Relaxed structures from a DFT study of atomic Br adsorbed on hydroxylated monoclinic HfO2(-111), with 2.3 terminal OH and 2.3 bridging OH per nm²

They can include metastable forms and reference structures, such as a clean host or a free molecule. Learned potentials proposed many of the starting structures, and made any amorphous part.

A slab (BrH12Hf36O78, net moment 1 μB), relaxed in r2SCAN+rVV10 with the first 45 atoms held:
127
Lattice="11.8704 0 0 -4.9449 11.0328 0 0 0 28" pbc="T T F"
H 5.751 0.775 5.004
H 0.148 4.439 5
H 6.411 8.122 5.001
O 6.536 0.742 5.556
O 0.933 4.409 5.553
O 7.196 8.091 5.554
H 7.313 2.317 5.789
H 1.708 5.995 5.787
H -3.897 9.674 5.787
O 7.827 3.063 6.194
O 2.221 6.74 6.193
O -3.384 10.418 6.194
O 10.59 0.437 6.717
O 4.985 4.115 6.717
O -0.62 7.793 6.717
O 4.18 0.523 6.891
O -1.425 4.201 6.891
O 4.84 7.878 6.891
O 1.743 1.992 7.309
Hf 9.5 2.307 7.263
O 8.008 5.67 7.308
Hf 3.895 5.984 7.263
O 2.403 9.348 7.307
Hf -1.71 9.662 7.263
Hf 6.26 0.164 7.485
O 8.253 0.694 7.528
Hf 3.756 2.563 7.468
Hf 0.655 3.841 7.484
O 2.648 4.372 7.528
Hf -1.849 6.241 7.467
Hf 6.92 7.519 7.484
O -2.957 8.05 7.527
Hf 4.416 9.918 7.467
Hf 0.508 0.409 7.787
Hf 6.774 4.087 7.787
Hf 1.168 7.764 7.787
O 5.817 2.115 8.188
O 0.213 5.793 8.187
O 6.478 9.47 8.187
O -0.555 2.245 8.378
O 5.71 5.923 8.378
O 0.104 9.6 8.378
O 8.502 3.201 8.729
O 2.897 6.879 8.728
O -2.708 10.556 8.728
O 3.697 2.764 9.434
O -1.908 6.45 9.438
O 4.359 10.119 9.433
O 6.609 0.146 9.782
O 1.008 3.821 9.79
O 7.28 7.502 9.795
O 0.208 0.297 9.94
O 6.474 3.982 9.939
O 0.865 7.656 9.94
Hf 5.49 1.978 10.294
Hf -0.123 5.66 10.308
Hf 6.155 9.329 10.297
Hf -0.267 2.274 10.545
Hf 6 5.959 10.545
Hf 0.392 9.632 10.548
O 4.224 0.415 10.624
O -1.381 4.087 10.614
O 4.885 7.77 10.613
O 9.626 1.681 10.67
O 4.02 5.362 10.671
Hf 2.905 7.174 10.75
O -1.581 9.034 10.684
Hf 8.512 3.496 10.75
Hf -2.697 10.842 10.754
Hf 8.361 0.121 10.976
Hf 2.755 3.8 10.98
Hf -2.834 7.465 11.012
O 1.778 1.783 11.365
O 8.039 5.474 11.369
O 2.425 9.153 11.357
O 7.234 1.949 11.494
O 1.633 5.628 11.501
O -3.971 9.302 11.512
O 4.554 3.019 11.842
O 5.206 10.367 11.84
O -1.063 6.661 11.867
O -0.275 2.533 12.574
O 5.986 6.217 12.575
O 0.373 9.905 12.581
O 8.802 3.5 12.906
O 3.212 7.203 12.912
O -2.395 10.857 12.946
O 2.424 3.664 13.076
O -3.152 7.346 13.13
O 3.086 11.023 13.077
Hf 1.472 1.684 13.51
Hf 7.732 5.353 13.513
Hf 2.122 9.036 13.503
O 5.605 1.42 13.716
O 6.238 8.754 13.706
Hf 7.601 1.934 13.796
Hf 4.493 3.24 13.802
O -0.008 5.056 13.757
Hf 1.988 5.609 13.795
Hf -3.665 9.294 13.818
Hf 5.136 10.571 13.803
Hf -1.108 6.827 13.883
O 0.908 7.446 13.93
O 0.227 0.106 13.987
Hf -1.264 3.446 14.043
O 6.51 3.78 14.005
Hf 5.002 7.149 14.033
Hf -0.566 10.891 14.036
O 9.662 1.564 14.414
O 4.061 5.253 14.398
O -1.536 8.973 14.44
O 3.275 1.687 14.564
O -2.357 5.265 14.558
O 3.917 9.022 14.569
O 0.43 2.708 15.095
O 6.682 6.399 15.092
O 1.086 10.093 15.083
H 0.94 3.462 15.496
H 7.185 7.154 15.499
H 1.608 10.828 15.504
O 7.294 1.349 15.721
O 1.709 5.011 15.717
O 7.899 8.739 15.726
H 8.061 1.324 16.298
H 2.48 4.99 16.289
H -3.223 8.629 16.326
Br -0.983 7.701 16.554

A slab (BrH12Hf36O78, net moment 1 μB), relaxed in r2SCAN+rVV10 with the first 45 atoms held:
127
Lattice="11.8704 0 0 -4.9449 11.0328 0 0 0 28" pbc="T T F"
H 5.751 0.775 5.004
H 0.148 4.439 5
H 6.411 8.122 5.001
O 6.536 0.742 5.556
O 0.933 4.409 5.553
O 7.196 8.091 5.554
H 7.313 2.317 5.789
H 1.708 5.995 5.787
H -3.897 9.674 5.787
O 7.827 3.063 6.194
O 2.221 6.74 6.193
O -3.384 10.418 6.194
O 10.59 0.437 6.717
O 4.985 4.115 6.717
O -0.62 7.793 6.717
O 4.18 0.523 6.891
O -1.425 4.201 6.891
O 4.84 7.878 6.891
O 1.743 1.992 7.309
Hf 9.5 2.307 7.263
O 8.008 5.67 7.308
Hf 3.895 5.984 7.263
O 2.403 9.348 7.307
Hf -1.71 9.662 7.263
Hf 6.26 0.164 7.485
O 8.253 0.694 7.528
Hf 3.756 2.563 7.468
Hf 0.655 3.841 7.484
O 2.648 4.372 7.528
Hf -1.849 6.241 7.467
Hf 6.92 7.519 7.484
O -2.957 8.05 7.527
Hf 4.416 9.918 7.467
Hf 0.508 0.409 7.787
Hf 6.774 4.087 7.787
Hf 1.168 7.764 7.787
O 5.817 2.115 8.188
O 0.213 5.793 8.187
O 6.478 9.47 8.187
O -0.555 2.245 8.378
O 5.71 5.923 8.378
O 0.104 9.6 8.378
O 8.502 3.201 8.729
O 2.897 6.879 8.728
O -2.708 10.556 8.728
O 3.697 2.762 9.433
O -1.91 6.431 9.432
O 4.357 10.118 9.436
O 6.615 0.149 9.792
O 1 3.823 9.79
O 7.273 7.494 9.784
O 0.203 0.301 9.94
O 6.473 3.974 9.938
O 0.869 7.658 9.936
Hf 5.49 1.978 10.298
Hf -0.114 5.652 10.294
Hf 6.154 9.327 10.29
Hf 5.997 5.947 10.546
Hf 0.391 9.632 10.543
O 4.225 0.415 10.623
Hf -0.273 2.276 10.577
O -1.378 4.088 10.643
O 4.889 7.764 10.621
O 9.622 1.675 10.673
O 4.019 5.362 10.666
O -1.588 9.039 10.664
Hf -2.703 10.854 10.748
Hf 8.517 3.487 10.759
Hf 2.908 7.174 10.75
Hf 8.363 0.115 10.991
Hf 2.753 3.801 10.978
Hf -2.849 7.477 10.975
O 1.762 1.8 11.356
O 8.041 5.457 11.366
O 2.436 9.152 11.364
O 7.239 1.955 11.512
O 1.63 5.631 11.497
O -3.976 9.309 11.491
O 4.55 3.023 11.834
O -1.047 6.699 11.832
O 5.216 10.348 11.845
O -0.326 2.485 12.62
O 5.982 6.19 12.577
O 0.376 9.868 12.571
O 3.199 7.189 12.918
O -2.414 10.868 12.913
O 8.817 3.498 12.974
O 2.426 3.662 13.072
O -3.187 7.348 13.057
O 3.119 11.026 13.095
Hf 1.452 1.674 13.503
Hf 7.739 5.354 13.512
Hf 2.125 9.031 13.515
O 5.581 1.381 13.66
O -0.008 5.081 13.738
O 6.258 8.715 13.721
Hf 7.54 1.93 13.817
Hf 4.477 3.205 13.797
Hf 1.989 5.602 13.805
Hf -1.108 6.92 13.79
Hf -3.613 9.272 13.8
Hf 5.178 10.492 13.807
O 0.239 0.066 14.02
O 6.492 3.765 14.008
Hf 5.001 7.111 14.039
O 0.911 7.45 14
Hf -0.606 10.82 14.023
Hf -1.248 3.536 14.125
O 4.057 5.234 14.407
O -1.555 8.927 14.402
O 9.661 1.52 14.459
O -2.335 5.415 14.53
O 3.273 1.653 14.556
O 3.928 8.985 14.574
O 0.515 2.726 15.051
O 6.688 6.378 15.095
O 1.061 10.054 15.077
H 1.005 3.452 15.513
H 7.202 7.131 15.497
H 1.566 10.823 15.484
O 7.169 1.246 15.695
O 1.708 5.048 15.739
O 7.954 8.666 15.718
H 2.483 5.03 16.305
H -3.148 8.632 16.294
H 7.842 1.323 16.376
Br 9.693 2.919 16.628

A slab (BrH12Hf36O78, net moment 1 μB), relaxed in r2SCAN+rVV10 with the first 45 atoms held:
127
Lattice="11.8704 0 0 -4.9449 11.0328 0 0 0 28" pbc="T T F"
H 5.751 0.775 5.004
H 0.148 4.439 5
H 6.411 8.122 5.001
O 6.536 0.742 5.556
O 0.933 4.409 5.553
O 7.196 8.091 5.554
H 7.313 2.317 5.789
H 1.708 5.995 5.787
H -3.897 9.674 5.787
O 7.827 3.063 6.194
O 2.221 6.74 6.193
O -3.384 10.418 6.194
O 10.59 0.437 6.717
O 4.985 4.115 6.717
O -0.62 7.793 6.717
O 4.18 0.523 6.891
O -1.425 4.201 6.891
O 4.84 7.878 6.891
O 1.743 1.992 7.309
Hf 9.5 2.307 7.263
O 8.008 5.67 7.308
Hf 3.895 5.984 7.263
O 2.403 9.348 7.307
Hf -1.71 9.662 7.263
Hf 6.26 0.164 7.485
O 8.253 0.694 7.528
Hf 3.756 2.563 7.468
Hf 0.655 3.841 7.484
O 2.648 4.372 7.528
Hf -1.849 6.241 7.467
Hf 6.92 7.519 7.484
O -2.957 8.05 7.527
Hf 4.416 9.918 7.467
Hf 0.508 0.409 7.787
Hf 6.774 4.087 7.787
Hf 1.168 7.764 7.787
O 5.817 2.115 8.188
O 0.213 5.793 8.187
O 6.478 9.47 8.187
O -0.555 2.245 8.378
O 5.71 5.923 8.378
O 0.104 9.6 8.378
O 8.502 3.201 8.729
O 2.897 6.879 8.728
O -2.708 10.556 8.728
O 3.697 2.767 9.434
O -1.904 6.442 9.434
O 4.354 10.109 9.435
O 6.61 0.145 9.784
O 1.009 3.831 9.792
O 7.271 7.502 9.788
O 0.205 0.296 9.936
O 6.469 3.977 9.94
O 0.864 7.653 9.935
Hf 5.489 1.976 10.294
Hf -0.112 5.657 10.298
Hf 6.152 9.331 10.295
Hf -0.268 2.276 10.544
Hf 0.386 9.63 10.538
O 4.222 0.41 10.619
O -1.377 4.09 10.621
Hf 5.998 5.953 10.565
O 4.889 7.768 10.635
O 9.625 1.679 10.665
Hf 8.512 3.494 10.75
O 4.022 5.362 10.683
O -1.591 9.034 10.672
Hf 2.913 7.175 10.755
Hf -2.703 10.846 10.753
Hf 8.361 0.119 10.979
Hf 2.756 3.797 10.987
Hf -2.853 7.47 10.985
O 1.77 1.79 11.349
O 8.042 5.47 11.349
O 2.414 9.145 11.355
O 7.237 1.949 11.496
O 1.643 5.643 11.51
O -3.982 9.301 11.511
O 4.546 3.004 11.839
O -1.057 6.686 11.845
O 5.223 10.378 11.842
O -0.286 2.514 12.576
O 5.988 6.185 12.601
O 0.36 9.876 12.576
O 8.808 3.512 12.917
O -2.42 10.873 12.923
O 3.215 7.243 12.972
O 2.407 3.645 13.075
O -3.187 7.33 13.082
O 3.085 11.011 13.064
Hf 1.475 1.685 13.506
Hf 7.739 5.34 13.505
Hf 2.076 9.042 13.498
O 5.594 1.369 13.72
O -0.002 5.063 13.72
Hf 7.585 1.917 13.802
Hf 4.494 3.199 13.802
Hf 1.996 5.602 13.81
Hf -1.116 6.881 13.808
O 6.213 8.75 13.783
Hf -3.63 9.265 13.814
Hf 5.182 10.615 13.801
O 0.248 0.094 14.011
Hf -1.252 3.472 14.033
O 6.511 3.748 14.002
O 0.89 7.444 13.996
Hf -0.618 10.825 14.041
Hf 5.015 7.117 14.103
O 4.064 5.191 14.348
O 9.664 1.571 14.41
O -1.558 8.917 14.399
O 3.263 1.654 14.574
O -2.329 5.329 14.567
O 3.863 9.162 14.611
O 0.42 2.711 15.093
O 6.741 6.347 15.086
O 1.05 10.065 15.098
H 0.939 3.456 15.501
H 7.225 7.09 15.53
H 1.577 10.811 15.496
O 7.295 1.306 15.72
O 1.693 5.001 15.721
O 7.969 8.686 15.738
H 8.072 1.26 16.284
H 2.454 5.026 16.308
H -3.12 8.662 16.295
Br 4.017 7.783 16.611
